Relaxed surfaces of Hf3Li2N4 (R-3m)

Miller indices refer to the conventional cell with roughly a = 3.2 Å, c = 31.9 Å. A slab's termination, or an adsorbate's site, needn't be the most stable one. Unless it was free, the lattice is the bulk crystal's, which may come from another functional.

A (0001) slab (Hf3Li2N4), relaxed in r2SCAN:
9
Lattice="3.2176 0 0 -1.6088 2.7865 0 0 0 24.382" pbc="T T F"
Li 0 0 7.384
N 0 1.858 8.399
Hf 1.609 0.929 9.547
N 0 0 10.867
Hf 0 1.858 12.191
N 1.609 0.929 13.515
Hf 0 0 14.835
N 0 1.858 15.983
Li 1.609 0.929 16.998
